Relaxed surfaces of BaSr3Ti4O12 (P4/mmm)

Miller indices refer to the conventional cell with roughly a = 4.0 Å, c = 15.9 Å. A slab's termination, or an adsorbate's site, needn't be the most stable one. Unless it was free, the lattice is the bulk crystal's, which may come from another functional.

A (001) slab (4 Ba, 48 O, 12 Sr and 16 Ti atoms), relaxed in r2SCAN with the first 40 atoms held:
80
Lattice="7.8584 0 0 0 7.8584 0 0 0 29.4916" pbc="T T F"
Sr 0 0 11.866
Sr 3.929 0 11.866
O 1.965 1.965 11.864
O 5.894 1.965 11.864
Sr 0 3.929 11.866
Sr 3.929 3.929 11.866
O 1.965 5.894 11.864
O 5.894 5.894 11.864
O 1.965 0 13.812
O 5.894 0 13.812
O 0 1.965 13.812
Ti 1.965 1.965 13.812
O 3.929 1.965 13.812
Ti 5.894 1.965 13.812
O 1.965 3.929 13.812
O 5.894 3.929 13.812
O 0 5.894 13.812
Ti 1.965 5.894 13.812
O 3.929 5.894 13.812
Ti 5.894 5.894 13.812
Sr 0 0 15.758
Sr 3.929 0 15.758
O 1.965 1.965 15.758
O 5.894 1.965 15.758
Sr 0 3.929 15.758
Sr 3.929 3.929 15.758
O 1.965 5.894 15.758
O 5.894 5.894 15.758
O 1.965 0 17.704
O 5.894 0 17.704
O 0 1.965 17.704
Ti 1.965 1.965 17.704
O 3.929 1.965 17.704
Ti 5.894 1.965 17.704
O 1.965 3.929 17.704
O 5.894 3.929 17.704
O 0 5.894 17.704
Ti 1.965 5.894 17.704
O 3.929 5.894 17.704
Ti 5.894 5.894 17.704
O 1.966 1.965 7.943
O 5.894 1.965 7.943
O 1.965 5.894 7.943
O 5.895 5.894 7.943
Ba 0 0 7.969
Ba 3.93 0 7.969
Ba 0 3.93 7.968
Ba 3.929 3.93 7.969
O 1.965 0 9.913
O 5.894 0 9.913
O 0.001 1.964 9.913
Ti 1.964 1.965 9.878
O 3.93 1.965 9.913
Ti 5.893 1.965 9.879
O 1.965 3.929 9.914
O 5.895 3.929 9.913
O 0 5.894 9.914
Ti 1.964 5.894 9.879
O 3.93 5.893 9.913
Ti 5.894 5.894 9.879
O 1.98 1.957 19.67
O 5.908 1.963 19.671
O 1.982 5.891 19.671
O 5.907 5.888 19.673
Sr 3.907 0.004 19.773
Sr 7.829 0.015 19.774
Sr 3.906 3.933 19.773
Sr 7.831 3.943 19.776
Ti 5.823 1.93 21.508
Ti 1.895 2.047 21.509
Ti 5.822 5.858 21.508
Ti 1.896 5.978 21.509
O 5.925 0.005 21.579
O 0.057 1.936 21.588
O 3.985 1.954 21.588
O 2 3.884 21.586
O 5.945 3.934 21.586
O 0.059 5.885 21.588
O 3.987 5.863 21.591
O 2.02 7.814 21.593

A (001) slab (4 Ba, 48 O, 12 Sr and 16 Ti atoms), relaxed in r2SCAN with the first 40 atoms held:
80
Lattice="7.8584 0 0 0 7.8584 0 0 0 29.4916" pbc="T T F"
Sr 0 0 10.594
Sr 3.929 0 10.594
O 1.965 1.965 10.592
O 5.894 1.965 10.592
Sr 0 3.929 10.594
Sr 3.929 3.929 10.594
O 1.965 5.894 10.592
O 5.894 5.894 10.592
O 1.965 0 12.54
O 5.894 0 12.54
O 0 1.965 12.54
Ti 1.965 1.965 12.54
O 3.929 1.965 12.54
Ti 5.894 1.965 12.54
O 1.965 3.929 12.54
O 5.894 3.929 12.54
O 0 5.894 12.54
Ti 1.965 5.894 12.54
O 3.929 5.894 12.54
Ti 5.894 5.894 12.54
Sr 0 0 14.486
Sr 3.929 0 14.486
O 1.965 1.965 14.486
O 5.894 1.965 14.486
Sr 0 3.929 14.486
Sr 3.929 3.929 14.486
O 1.965 5.894 14.486
O 5.894 5.894 14.486
O 1.965 0 16.432
O 5.894 0 16.432
O 0 1.965 16.432
Ti 1.965 1.965 16.432
O 3.929 1.965 16.432
Ti 5.894 1.965 16.432
O 1.965 3.929 16.432
O 5.894 3.929 16.432
O 0 5.894 16.432
Ti 1.965 5.894 16.432
O 3.929 5.894 16.432
Ti 5.894 5.894 16.432
Ba 0 0 6.697
Ba 3.929 0 6.697
O 1.965 1.964 6.671
O 5.894 1.965 6.671
Ba 0 3.93 6.697
Ba 3.929 3.929 6.697
O 1.965 5.894 6.671
O 5.894 5.894 6.671
O 1.965 0 8.64
O 5.894 0 8.64
O 0 1.965 8.641
Ti 1.965 1.965 8.607
O 3.929 1.965 8.64
Ti 5.894 1.965 8.607
O 1.965 3.929 8.64
O 5.894 3.929 8.64
O 0 5.894 8.64
Ti 1.965 5.894 8.607
O 3.929 5.894 8.64
Ti 5.894 5.894 8.607
O 5.908 1.95 18.397
O 1.98 1.951 18.397
O 1.981 5.879 18.397
O 5.908 5.88 18.396
Sr 3.907 0.023 18.502
Sr 7.836 0.023 18.503
Sr 3.906 3.953 18.501
Sr 7.837 3.952 18.502
Ti 1.897 2.033 20.237
Ti 5.826 2.035 20.235
Ti 1.896 5.963 20.237
Ti 5.826 5.964 20.235
O 0.059 1.922 20.315
O 3.988 1.921 20.315
O 2.011 3.873 20.317
O 5.94 3.874 20.314
O 3.988 5.85 20.315
O 0.059 5.85 20.314
O 2.011 7.801 20.316
O 5.94 7.803 20.314

A (001) slab with CO added as an adsorbate (4 Ba, 1 C, 49 O, 12 Sr and 16 Ti atoms), relaxed in r2SCAN with the first 32 atoms held:
82
Lattice="7.8584 0 0 0 7.8584 0 0 0 29.4916" pbc="T T F"
O 0.059 1.922 6.674
O 3.988 1.921 6.674
O 2.011 3.873 6.673
O 5.94 3.874 6.676
O 3.988 5.85 6.675
O 0.059 5.85 6.676
O 2.011 7.801 6.674
O 5.94 7.803 6.676
Ti 1.897 2.033 6.753
Ti 5.826 2.035 6.754
Ti 1.896 5.963 6.753
Ti 5.826 5.964 6.754
Sr 3.907 0.023 8.488
Sr 7.836 0.023 8.487
Sr 3.906 3.953 8.488
Sr 7.837 3.952 8.488
O 5.908 1.95 8.593
O 1.98 1.951 8.592
O 1.981 5.879 8.593
O 5.908 5.88 8.593
O 1.965 0 10.558
O 5.894 0 10.558
O 0 1.965 10.558
Ti 1.965 1.965 10.557
O 3.929 1.965 10.558
Ti 5.894 1.965 10.557
O 1.965 3.929 10.558
O 5.894 3.929 10.558
O 0 5.894 10.558
Ti 1.965 5.894 10.557
O 3.929 5.894 10.558
Ti 5.894 5.894 10.557
O 1.953 1.971 12.491
O 5.894 1.969 12.485
Sr 3.951 3.934 12.468
Sr 7.856 3.933 12.468
O 1.962 5.899 12.487
O 5.887 5.9 12.482
Sr 3.951 7.831 12.468
Sr 7.856 7.834 12.467
O 1.977 0.023 14.447
O 5.86 0.011 14.433
Ti 2.002 1.928 14.383
O 3.907 2.001 14.431
O 5.907 3.942 14.428
O 3.919 5.881 14.438
O 7.847 5.928 14.429
Ti 5.931 1.935 14.46
O 7.854 1.953 14.456
O 1.928 3.935 14.452
Ti 1.988 5.854 14.472
Ti 5.92 5.864 14.453
O 1.979 1.973 16.405
O 5.871 1.977 16.371
Sr 3.968 3.937 16.37
Sr 7.848 3.94 16.372
O 1.95 5.906 16.386
O 5.892 5.898 16.372
Sr 3.965 7.814 16.369
Sr 7.852 7.812 16.369
Ti 1.968 1.955 18.219
O 5.895 0.002 18.32
O 0.013 1.976 18.326
O 5.883 3.937 18.326
O 3.921 5.903 18.323
O 7.854 5.892 18.337
O 1.955 0.029 18.392
O 3.914 1.964 18.367
Ti 5.897 1.95 18.392
O 1.965 3.911 18.393
Ti 1.984 5.881 18.438
Ti 5.906 5.88 18.401
O 5.922 1.964 20.264
O 1.968 5.898 20.307
O 5.886 5.897 20.303
Ba 3.965 0.008 20.381
O 1.94 1.967 20.422
Ba 3.972 3.912 20.38
Ba 7.831 3.923 20.362
Ba 7.83 7.855 20.353
C 1.868 1.963 21.81
O 3.004 1.962 22.34

A (001) slab with CO added as an adsorbate (4 Ba, 1 C, 49 O, 12 Sr and 16 Ti atoms), relaxed in r2SCAN with the first 28 atoms held:
82
Lattice="7.8584 0 0 0 7.8584 0 0 0 29.4916" pbc="T T F"
Ba 0 0 6.699
Ba 3.929 0 6.699
O 1.965 1.964 6.673
O 5.894 1.965 6.673
Ba 0 3.93 6.699
Ba 3.929 3.929 6.699
O 1.965 5.894 6.673
O 5.894 5.894 6.673
O 1.965 0 8.643
O 5.894 0 8.642
O 0 1.965 8.643
Ti 1.965 1.965 8.609
O 3.929 1.965 8.642
Ti 5.894 1.965 8.609
O 1.965 3.929 8.642
O 5.894 3.929 8.642
O 0 5.894 8.642
Ti 1.965 5.894 8.609
O 3.929 5.894 8.643
Ti 5.894 5.894 8.609
Sr 0 0 10.596
Sr 3.929 0 10.596
O 1.965 1.965 10.594
O 5.894 1.965 10.594
Sr 0 3.929 10.596
Sr 3.929 3.929 10.596
O 1.965 5.894 10.594
O 5.894 5.894 10.594
O 0.019 1.859 12.537
Ti 1.919 2.007 12.543
O 3.951 2.035 12.534
Ti 5.851 2.012 12.53
O 1.895 3.911 12.538
O 6.001 3.909 12.534
O 3.95 5.787 12.536
Ti 1.92 5.94 12.53
Ti 5.846 5.937 12.533
O 0.02 5.963 12.535
O 2.071 7.836 12.533
O 5.824 7.838 12.537
Sr 3.883 0.044 14.507
Sr 7.823 0.047 14.507
O 1.994 1.939 14.486
O 5.912 1.943 14.488
Sr 3.886 3.967 14.506
Sr 7.82 3.965 14.507
O 1.983 5.872 14.488
O 5.919 5.871 14.489
O 3.962 1.844 16.441
O 0.028 2.038 16.422
Ti 1.903 2.034 16.442
Ti 5.825 2.027 16.408
O 2.086 3.901 16.431
O 5.82 3.902 16.433
O 0.028 5.772 16.438
Ti 1.895 5.955 16.408
O 3.957 5.968 16.427
Ti 5.831 5.965 16.409
O 1.891 7.826 16.433
O 6.016 7.83 16.434
O 1.985 1.938 18.389
O 5.937 1.943 18.389
O 1.992 5.858 18.389
O 5.913 5.869 18.389
Sr 3.881 0.045 18.51
Sr 7.826 0.042 18.505
Sr 3.89 3.964 18.505
Sr 7.815 3.97 18.495
Ti 5.829 2.037 20.22
Ti 1.892 5.96 20.22
Ti 5.822 5.964 20.222
O 0.05 1.923 20.33
O 3.994 1.935 20.3
Ti 1.876 2.053 20.277
O 1.993 3.88 20.325
O 5.943 3.877 20.313
O 3.983 5.844 20.318
O 0.053 5.858 20.308
O 2.008 7.793 20.306
O 5.929 7.806 20.313
C 2.315 1.626 22.547
O 2.654 1.297 23.567

A (001) slab (4 Ba, 48 O, 12 Sr and 16 Ti atoms), relaxed in r2SCAN with the first 28 atoms held:
80
Lattice="7.8584 0 0 0 7.8584 0 0 0 29.4916" pbc="T T F"
Ba 0 0 6.699
Ba 3.929 0 6.699
O 1.965 1.964 6.673
O 5.894 1.965 6.673
Ba 0 3.93 6.699
Ba 3.929 3.929 6.699
O 1.965 5.894 6.673
O 5.894 5.894 6.673
O 1.965 0 8.643
O 5.894 0 8.642
O 0 1.965 8.643
Ti 1.965 1.965 8.609
O 3.929 1.965 8.642
Ti 5.894 1.965 8.609
O 1.965 3.929 8.642
O 5.894 3.929 8.642
O 0 5.894 8.642
Ti 1.965 5.894 8.609
O 3.929 5.894 8.643
Ti 5.894 5.894 8.609
Sr 0 0 10.596
Sr 3.929 0 10.596
O 1.965 1.965 10.594
O 5.894 1.965 10.594
Sr 0 3.929 10.596
Sr 3.929 3.929 10.596
O 1.965 5.894 10.594
O 5.894 5.894 10.594
O 0.021 1.858 12.536
Ti 1.917 2.008 12.534
O 3.95 2.033 12.536
Ti 5.85 2.012 12.534
O 1.896 3.909 12.536
O 6 3.908 12.537
O 3.951 5.787 12.536
Ti 1.921 5.941 12.534
Ti 5.847 5.938 12.534
O 0.021 5.962 12.536
O 2.071 7.837 12.536
O 5.825 7.838 12.536
Sr 3.887 0.04 14.505
Sr 7.818 0.041 14.505
O 1.992 1.944 14.487
O 5.914 1.937 14.487
Sr 3.89 3.972 14.505
Sr 7.817 3.969 14.505
O 1.985 5.867 14.487
O 5.921 5.874 14.487
O 3.96 1.84 16.439
O 0.03 2.039 16.427
Ti 1.903 2.034 16.414
Ti 5.825 2.027 16.415
O 2.089 3.898 16.437
O 5.82 3.898 16.425
O 0.031 5.769 16.437
Ti 1.894 5.956 16.415
O 3.96 5.967 16.425
Ti 5.832 5.964 16.415
O 1.891 7.828 16.427
O 6.019 7.828 16.439
O 1.987 1.932 18.388
O 5.927 1.944 18.388
O 1.998 5.871 18.388
O 5.916 5.859 18.388
Sr 3.891 0.037 18.511
Sr 7.824 0.039 18.51
Sr 3.895 3.966 18.509
Sr 7.821 3.962 18.509
Ti 1.895 2.033 20.227
Ti 5.826 2.032 20.227
Ti 1.899 5.963 20.226
Ti 5.826 5.96 20.226
O 0.059 1.916 20.314
O 3.988 1.925 20.306
O 2.003 3.87 20.305
O 5.943 3.87 20.315
O 3.988 5.844 20.314
O 0.059 5.856 20.305
O 2.014 7.8 20.314
O 5.933 7.8 20.305

A (001) slab with H2O added as an adsorbate (4 Ba, 2 H, 49 O, 12 Sr and 16 Ti atoms), relaxed in r2SCAN with the first 32 atoms held:
83
Lattice="7.8584 0 0 0 7.8584 0 0 0 29.4916" pbc="T T F"
O 0.059 1.922 6.674
O 3.988 1.921 6.674
O 2.011 3.873 6.673
O 5.94 3.874 6.676
O 3.988 5.85 6.675
O 0.059 5.85 6.676
O 2.011 7.801 6.674
O 5.94 7.803 6.676
Ti 1.897 2.033 6.753
Ti 5.826 2.035 6.754
Ti 1.896 5.963 6.753
Ti 5.826 5.964 6.754
Sr 3.907 0.023 8.488
Sr 7.836 0.023 8.487
Sr 3.906 3.953 8.488
Sr 7.837 3.952 8.488
O 5.908 1.95 8.593
O 1.98 1.951 8.592
O 1.981 5.879 8.593
O 5.908 5.88 8.593
O 1.965 0 10.558
O 5.894 0 10.558
O 0 1.965 10.558
Ti 1.965 1.965 10.557
O 3.929 1.965 10.558
Ti 5.894 1.965 10.557
O 1.965 3.929 10.558
O 5.894 3.929 10.558
O 0 5.894 10.558
Ti 1.965 5.894 10.557
O 3.929 5.894 10.558
Ti 5.894 5.894 10.557
O 5.887 1.93 12.492
O 1.961 1.967 12.485
Sr 0.024 3.95 12.467
Sr 3.924 3.95 12.467
O 1.96 5.879 12.481
O 5.889 5.909 12.485
Sr 0.021 7.856 12.465
Sr 3.927 7.856 12.466
Ti 5.916 1.999 14.39
O 7.841 1.966 14.444
O 1.97 3.921 14.448
O 5.882 3.908 14.391
O 3.922 5.898 14.43
O 7.853 5.881 14.431
O 1.953 7.85 14.415
O 3.93 1.948 14.451
Ti 1.988 1.978 14.466
Ti 1.981 5.911 14.45
Ti 5.91 5.919 14.461
O 5.899 7.854 14.499
O 1.954 1.931 16.378
O 5.89 2.043 16.411
Sr 0.036 3.958 16.362
Sr 3.923 3.961 16.364
O 5.888 5.806 16.372
O 1.957 5.908 16.37
Sr 0.045 7.856 16.362
Sr 3.915 7.855 16.361
Ti 5.906 1.968 18.241
O 5.895 0.019 18.267
O 1.968 3.923 18.287
O 3.924 5.895 18.314
O 7.856 5.887 18.319
O 1.96 7.852 18.35
Ti 1.976 1.993 18.42
O 3.941 1.961 18.365
O 7.84 1.968 18.368
Ti 1.975 5.878 18.387
Ti 5.903 5.897 18.393
O 5.887 3.904 18.459
O 5.887 6 20.249
O 1.962 1.987 20.302
O 1.968 5.854 20.299
Ba 0.033 7.831 20.292
Ba 3.905 7.832 20.283
Ba 3.965 3.957 20.41
Ba 7.836 3.965 20.402
O 5.894 1.735 20.454
H 5.905 2.288 21.291
O 5.915 3.506 22.305
H 5.904 3.333 23.247

A (001) slab with H2O added as an adsorbate (4 Ba, 2 H, 49 O, 12 Sr and 16 Ti atoms), relaxed in r2SCAN with the first 28 atoms held:
83
Lattice="7.8584 0 0 0 7.8584 0 0 0 29.4916" pbc="T T F"
Ba 0 0 6.699
Ba 3.929 0 6.699
O 1.965 1.964 6.673
O 5.894 1.965 6.673
Ba 0 3.93 6.699
Ba 3.929 3.929 6.699
O 1.965 5.894 6.673
O 5.894 5.894 6.673
O 1.965 0 8.643
O 5.894 0 8.642
O 0 1.965 8.643
Ti 1.965 1.965 8.609
O 3.929 1.965 8.642
Ti 5.894 1.965 8.609
O 1.965 3.929 8.642
O 5.894 3.929 8.642
O 0 5.894 8.642
Ti 1.965 5.894 8.609
O 3.929 5.894 8.643
Ti 5.894 5.894 8.609
Sr 0 0 10.596
Sr 3.929 0 10.596
O 1.965 1.965 10.594
O 5.894 1.965 10.594
Sr 0 3.929 10.596
Sr 3.929 3.929 10.596
O 1.965 5.894 10.594
O 5.894 5.894 10.594
O 0.02 1.859 12.536
Ti 1.917 2.008 12.533
O 3.95 2.033 12.535
Ti 5.849 2.008 12.529
O 1.896 3.909 12.537
O 5.998 3.907 12.541
O 3.948 5.789 12.531
Ti 1.924 5.942 12.529
Ti 5.847 5.937 12.546
O 0.021 5.962 12.542
O 2.07 7.838 12.534
O 5.826 7.841 12.533
Sr 3.892 0.034 14.507
Sr 7.812 0.036 14.508
O 1.992 1.942 14.485
O 5.912 1.929 14.489
Sr 3.896 3.977 14.504
Sr 7.811 3.975 14.503
O 1.997 5.872 14.488
O 5.91 5.883 14.491
O 3.959 1.849 16.438
O 0.028 2.033 16.419
Ti 1.899 2.037 16.406
Ti 5.828 2.029 16.405
O 2.082 3.903 16.428
O 5.826 3.899 16.417
O 0.031 5.779 16.425
Ti 1.896 5.953 16.406
O 3.96 5.962 16.448
O 1.899 7.831 16.43
Ti 5.836 5.96 16.457
O 6.01 7.829 16.458
O 1.981 1.942 18.381
O 5.928 1.956 18.385
O 5.941 5.836 18.408
O 1.988 5.869 18.38
Sr 3.88 0.045 18.468
Sr 7.822 0.033 18.501
Sr 3.9 3.973 18.497
Sr 7.807 3.98 18.528
Ti 1.898 2.034 20.214
Ti 5.817 2.017 20.214
Ti 1.908 5.973 20.21
O 0.059 1.91 20.318
O 3.98 1.923 20.291
O 2.006 3.876 20.309
O 0.086 5.869 20.328
O 3.974 5.855 20.299
Ti 5.782 6.004 20.307
O 2.024 7.811 20.298
O 5.922 7.815 20.306
O 5.939 3.84 20.364
H 6.18 4.593 22.179
H 7.171 5.748 22.308
O 6.224 5.546 22.396

A (001) slab with H2O added as an adsorbate (4 Ba, 2 H, 49 O, 12 Sr and 16 Ti atoms), relaxed in r2SCAN with the first 32 atoms held:
83
Lattice="7.8584 0 0 0 7.8584 0 0 0 29.4916" pbc="T T F"
O 0.059 1.922 6.674
O 3.988 1.921 6.674
O 2.011 3.873 6.673
O 5.94 3.874 6.676
O 3.988 5.85 6.675
O 0.059 5.85 6.676
O 2.011 7.801 6.674
O 5.94 7.803 6.676
Ti 1.897 2.033 6.753
Ti 5.826 2.035 6.754
Ti 1.896 5.963 6.753
Ti 5.826 5.964 6.754
Sr 3.907 0.023 8.488
Sr 7.836 0.023 8.487
Sr 3.906 3.953 8.488
Sr 7.837 3.952 8.488
O 5.908 1.95 8.593
O 1.98 1.951 8.592
O 1.981 5.879 8.593
O 5.908 5.88 8.593
O 1.965 0 10.558
O 5.894 0 10.558
O 0 1.965 10.558
Ti 1.965 1.965 10.557
O 3.929 1.965 10.558
Ti 5.894 1.965 10.557
O 1.965 3.929 10.558
O 5.894 3.929 10.558
O 0 5.894 10.558
Ti 1.965 5.894 10.557
O 3.929 5.894 10.558
Ti 5.894 5.894 10.557
Sr 0.027 0.004 12.465
Sr 3.932 0 12.465
O 1.948 1.969 12.48
O 5.894 1.971 12.486
Sr 0.027 3.904 12.467
Sr 3.933 3.908 12.465
O 1.98 5.899 12.486
O 5.855 5.899 12.492
O 1.979 0.014 14.431
O 5.848 0.006 14.447
O 7.842 1.949 14.448
O 3.913 2.006 14.415
O 1.923 3.941 14.429
O 5.905 3.953 14.448
Ti 5.947 5.856 14.391
O 7.831 5.938 14.387
Ti 2.004 1.933 14.45
Ti 5.928 1.921 14.467
Ti 2.01 5.861 14.463
O 3.917 5.88 14.504
Sr 0.042 0.003 16.367
Sr 3.937 0.012 16.368
O 1.975 1.971 16.371
O 5.857 1.971 16.379
Sr 0.041 3.89 16.366
Sr 3.939 3.879 16.365
O 1.866 5.902 16.373
O 5.973 5.904 16.412
Ti 5.913 5.878 18.243
O 1.952 0.004 18.32
O 7.851 1.975 18.289
O 1.965 3.93 18.317
O 3.942 5.905 18.265
Ti 5.936 1.946 18.422
Ti 1.964 1.953 18.388
O 3.918 1.962 18.35
O 5.881 3.949 18.363
Ti 1.985 5.88 18.394
O 5.894 7.85 18.37
O 7.827 5.892 18.464
Ba 3.907 0.025 20.296
O 1.927 1.968 20.3
O 5.916 1.966 20.303
Ba 3.911 3.895 20.287
O 2.072 5.891 20.251
Ba 0.036 3.952 20.411
O 5.668 5.896 20.45
Ba 0.045 7.823 20.408
H 6.22 5.896 21.288
O 7.438 5.892 22.306
H 7.248 5.893 23.246

A (001) slab (4 Ba, 48 O, 12 Sr and 16 Ti atoms), relaxed in r2SCAN with the first 32 atoms held:
80
Lattice="7.8584 0 0 0 7.8584 0 0 0 29.4916" pbc="T T F"
O 0.059 1.922 6.674
O 3.988 1.921 6.674
O 2.011 3.873 6.673
O 5.94 3.874 6.676
O 3.988 5.85 6.675
O 0.059 5.85 6.676
O 2.011 7.801 6.674
O 5.94 7.803 6.676
Ti 1.897 2.033 6.753
Ti 5.826 2.035 6.754
Ti 1.896 5.963 6.753
Ti 5.826 5.964 6.754
Sr 3.907 0.023 8.488
Sr 7.836 0.023 8.487
Sr 3.906 3.953 8.488
Sr 7.837 3.952 8.488
O 5.908 1.95 8.593
O 1.98 1.951 8.592
O 1.981 5.879 8.593
O 5.908 5.88 8.593
O 1.965 0 10.558
O 5.894 0 10.558
O 0 1.965 10.558
Ti 1.965 1.965 10.557
O 3.929 1.965 10.558
Ti 5.894 1.965 10.557
O 1.965 3.929 10.558
O 5.894 3.929 10.558
O 0 5.894 10.558
Ti 1.965 5.894 10.557
O 3.929 5.894 10.558
Ti 5.894 5.894 10.557
O 1.955 1.974 12.484
O 5.885 1.975 12.485
Sr 0.016 3.912 12.46
Sr 3.946 3.913 12.46
O 1.955 5.903 12.485
O 5.883 5.903 12.486
Sr 0.017 7.843 12.459
Sr 3.945 7.841 12.46
O 1.966 0.018 14.434
O 5.859 0.019 14.435
Ti 2.01 1.918 14.444
Ti 5.937 1.916 14.444
O 3.912 1.999 14.433
O 7.841 1.962 14.435
O 1.929 3.947 14.434
O 5.896 3.949 14.436
Ti 2.011 5.846 14.444
Ti 5.942 5.846 14.443
O 3.91 5.892 14.437
O 7.839 5.929 14.435
Sr 0.03 3.897 16.345
Sr 3.96 3.9 16.344
Sr 0.032 7.829 16.344
Sr 3.958 7.826 16.344
O 1.951 1.978 16.38
O 5.877 1.981 16.381
O 1.947 5.91 16.381
O 5.879 5.91 16.383
O 1.947 0.009 18.329
O 5.894 0.009 18.329
O 3.92 1.964 18.33
O 7.848 1.98 18.326
O 1.963 3.938 18.328
O 5.877 3.939 18.329
O 3.919 5.91 18.327
O 7.849 5.894 18.331
Ti 1.988 1.943 18.367
Ti 5.918 1.942 18.367
Ti 1.986 5.871 18.367
Ti 5.916 5.872 18.366
O 1.957 1.971 20.298
O 5.89 1.969 20.298
Ba 0.01 3.919 20.268
Ba 3.942 3.918 20.268
O 1.961 5.898 20.298
O 5.887 5.899 20.299
Ba 0.012 7.846 20.269
Ba 3.941 7.848 20.268
